Relaxed surfaces of TbBiCu2O2S2 (P4mm)

Miller indices refer to the conventional cell with roughly a = 3.9 Å, c = 8.5 Å. A slab's termination, or an adsorbate's site, needn't be the most stable one. Unless it was free, the lattice is the bulk crystal's, which may come from another functional.

A (102) slab (4 Bi, 8 Cu, 8 O, 8 S and 4 Tb atoms), relaxed in r2SCAN with the first 16 atoms held:
32
Lattice="3.8305 0 0 0 11.4453 0 0 0 25.4198" pbc="T T F"
Cu 1.915 0.513 10.536
O 1.915 6.324 10.615
S 1.915 9.576 10.967
Bi 1.915 4.136 11.222
Tb 0 7.23 11.431
S 0 1.541 11.462
O 0 5.042 12.038
Cu 0 10.676 11.959
Cu 1.915 9.395 13.382
O 1.915 3.76 13.461
S 1.915 7.012 13.813
Bi 1.915 1.572 14.067
Tb 0 4.666 14.277
S 0 10.423 14.308
Cu 0 8.113 14.805
O 0 2.478 14.884
O 1.915 8.896 7.8
S 1.915 0.586 8.132
Cu 1.915 2.964 8.295
Bi 1.915 6.777 8.403
Tb 0 9.81 8.548
S 0 4.099 8.593
Cu 0 1.562 9.063
O 0 7.605 9.2
Cu 1.915 7.143 16.192
O 1.915 1.157 16.336
Tb 0 2.082 17.042
S 1.915 4.289 17.029
Bi 1.915 10.491 16.987
Cu 0 5.552 17.208
S 0 7.809 17.227
O 0 11.405 17.823

A (110) slab (4 Bi, 8 Cu, 8 O, 8 S and 4 Tb atoms), relaxed in r2SCAN with the first 12 atoms held:
32
Lattice="5.4171 0 0 0 8.5032 0 0 0 26.2143" pbc="T T F"
Tb 0 1.228 11.753
S 2.709 2.66 11.753
S 0 5.526 11.753
Bi 2.709 7.292 11.753
O 1.354 0.009 13.107
O 4.063 0.009 13.107
Cu 1.354 4.142 13.107
Cu 4.063 4.142 13.107
Tb 2.709 1.228 14.461
S 0 2.66 14.461
S 2.709 5.526 14.461
Bi 0 7.292 14.461
O 1.916 0.123 7.671
Cu 1.044 4.101 8.449
Bi 0.583 7.418 8.627
S 2.533 5.592 8.787
S 5.239 2.446 8.905
Tb 2.703 1.346 9.185
Cu 4.554 4.038 10.339
O 3.963 0.065 10.431
O 1.296 8.446 10.389
Cu 1.937 4.494 10.679
Cu 4.646 4.494 15.535
O 1.254 0.065 15.783
O 4.005 8.446 15.825
Cu 1.845 4.038 15.875
Tb 5.411 1.346 17.029
S 2.531 2.446 17.309
S 5.242 5.592 17.427
Bi 3.292 7.418 17.588
Cu 3.752 4.101 17.766
O 4.625 0.123 18.543

A (103) slab (5 Bi, 10 Cu, 10 O, 10 S and 5 Tb atoms), relaxed in r2SCAN with the first 12 atoms held:
40
Lattice="3.8305 0 0 0 14.2954 0 0 0 26.6769" pbc="T T F"
S 0 3.287 12.125
Cu 0 0.924 12.152
O 1.915 8.142 12.247
Bi 1.915 5.877 12.405
Tb 0 8.868 13.227
S 1.915 11.259 13.239
Cu 1.915 13.68 13.291
O 0 6.603 13.386
S 0 0.208 14.403
Cu 0 12.14 14.43
O 1.915 5.063 14.525
Bi 1.915 2.798 14.684
O 1.915 0.174 7.799
Bi 1.915 12.351 7.941
S 1.915 3.118 8.672
Tb 0 0.916 8.801
O 0 12.87 8.843
Cu 1.915 5.376 9.227
S 0 6.492 9.709
Cu 0 3.897 9.881
O 1.915 11.284 9.864
Bi 1.915 8.864 10.18
S 1.915 0.042 10.984
Cu 1.915 2.474 10.985
Tb 0 11.942 11.009
O 0 9.68 11.056
S 1.915 8.139 15.449
Tb 0 5.861 15.499
O 0 3.535 15.649
Cu 1.915 10.29 16.251
S 0 11.573 16.654
O 1.915 1.914 16.766
Bi 1.915 14.031 17.114
Tb 0 2.713 17.691
Cu 1.915 8.04 17.832
Cu 0 9.74 17.801
O 0 0.489 18.089
S 1.915 4.766 18.157
Cu 0 5.939 18.502
S 0 8.047 19.119

A (101) slab (3 Bi, 6 Cu, 6 O, 6 S and 3 Tb atoms), relaxed in r2SCAN with the first 10 atoms held:
24
Lattice="3.8305 0 0 0 9.3261 0 0 0 25.2882" pbc="T T F"
S 0 3.465 10.613
S 1.915 0.066 11.182
Cu 0 1.416 11.791
O 1.915 6.188 11.84
Tb 0 7.299 12.341
Bi 1.915 4.289 13.085
Cu 1.915 0.63 13.537
O 0 5.401 13.586
S 0 1.892 14.106
S 1.915 7.818 14.675
S 1.915 1.546 7.745
O 1.915 7.718 8.34
Cu 0 2.431 8.512
Tb 0 8.815 8.755
Bi 1.915 5.923 9.582
Cu 1.915 2.117 10.085
O 0 6.942 10.088
O 1.915 4.73 15.446
Tb 0 5.982 15.77
Cu 0 0.753 15.948
Cu 1.915 8.518 16.807
Bi 1.915 3.172 16.91
O 0 4.257 17.31
S 0 8.9 17.795

A (001) slab (6 Bi, 12 Cu, 12 O, 12 S and 6 Tb atoms), relaxed in r2SCAN with the first 24 atoms held:
48
Lattice="5.4171 0 0 2.7086 8.1257 0 0 0 32.3864" pbc="T T F"
S 2.709 0 13.328
S 5.417 2.709 13.328
S 2.709 5.417 13.328
Cu 1.354 1.354 14.809
Cu 4.063 1.354 14.809
Cu 1.354 4.063 14.809
Cu 4.063 4.063 14.809
Cu 4.063 6.771 14.809
Cu 6.771 6.771 14.809
S 0 0 16.193
S 2.709 2.709 16.193
S 5.417 5.417 16.193
Bi 2.709 0 17.959
Bi 5.417 2.709 17.959
Bi 2.709 5.417 17.959
O 1.354 1.354 19.179
O 4.063 1.354 19.179
O 1.354 4.063 19.179
O 4.063 4.063 19.179
O 4.063 6.771 19.179
O 6.771 6.771 19.179
Tb 0 0 20.399
Tb 2.709 2.709 20.399
Tb 5.417 5.417 20.399
S 0 0 8.071
Bi 2.709 0 9.434
Bi 5.417 2.539 9.493
Bi 2.709 5.587 9.493
O 1.354 4.063 10.64
O 4.063 4.063 10.64
O 1.37 1.38 10.727
O 4.047 1.38 10.727
O 4.078 6.746 10.727
O 6.756 6.746 10.727
Tb 2.709 2.788 11.927
Tb 5.417 5.338 11.927
Tb 0 0 11.967
S 5.417 2.627 21.743
S 2.709 5.498 21.743
S 2.709 0 22.007
Cu 1.438 2.015 23.294
Cu 3.98 2.015 23.294
Cu 4.146 6.111 23.294
Cu 6.688 6.111 23.294
Cu 1.354 4.063 24.834
Cu 4.063 4.063 24.834
S 2.709 2.352 25.087
S 5.417 5.774 25.087

A (100) slab (6 Bi, 12 Cu, 12 O, 12 S and 6 Tb atoms), relaxed in r2SCAN with the first 24 atoms held:
48
Lattice="3.8305 0 0 0 17.0064 0 0 0 26.8715" pbc="T T F"
O 1.915 0.009 11.52
Tb 0 1.228 11.52
Cu 1.915 4.142 11.52
S 0 5.526 11.52
O 1.915 8.512 11.52
Tb 0 9.731 11.52
Cu 1.915 12.645 11.52
S 0 14.029 11.52
O 0 0.009 13.436
S 1.915 2.66 13.436
Cu 0 4.142 13.436
Bi 1.915 7.292 13.436
O 0 8.512 13.436
S 1.915 11.163 13.436
Cu 0 12.645 13.436
Bi 1.915 15.795 13.436
O 1.915 0.009 15.351
Tb 0 1.228 15.351
Cu 1.915 4.142 15.351
S 0 5.526 15.351
O 1.915 8.512 15.351
Tb 0 9.731 15.351
Cu 1.915 12.645 15.351
S 0 14.029 15.351
S 0 4.403 7.187
O 1.915 0.363 7.709
Tb 0 1.461 7.942
Cu 1.915 3.944 8.095
Cu 0 4.863 9.419
Bi 1.915 7.495 9.595
O 0 8.527 9.566
Bi 1.915 15.915 9.559
O 0 16.982 9.622
S 1.915 11.16 9.664
S 1.915 2.549 9.868
Cu 0 12.251 9.977
Cu 0 3.747 16.895
S 1.915 11.052 17.004
S 1.915 2.657 17.207
O 0 8.479 17.25
O 0 0.024 17.305
Bi 1.915 7.411 17.312
Bi 1.915 15.999 17.277
Cu 0 13.367 17.452
Cu 1.915 12.447 18.777
Tb 0 9.964 18.93
O 1.915 8.867 19.163
S 0 12.907 19.685
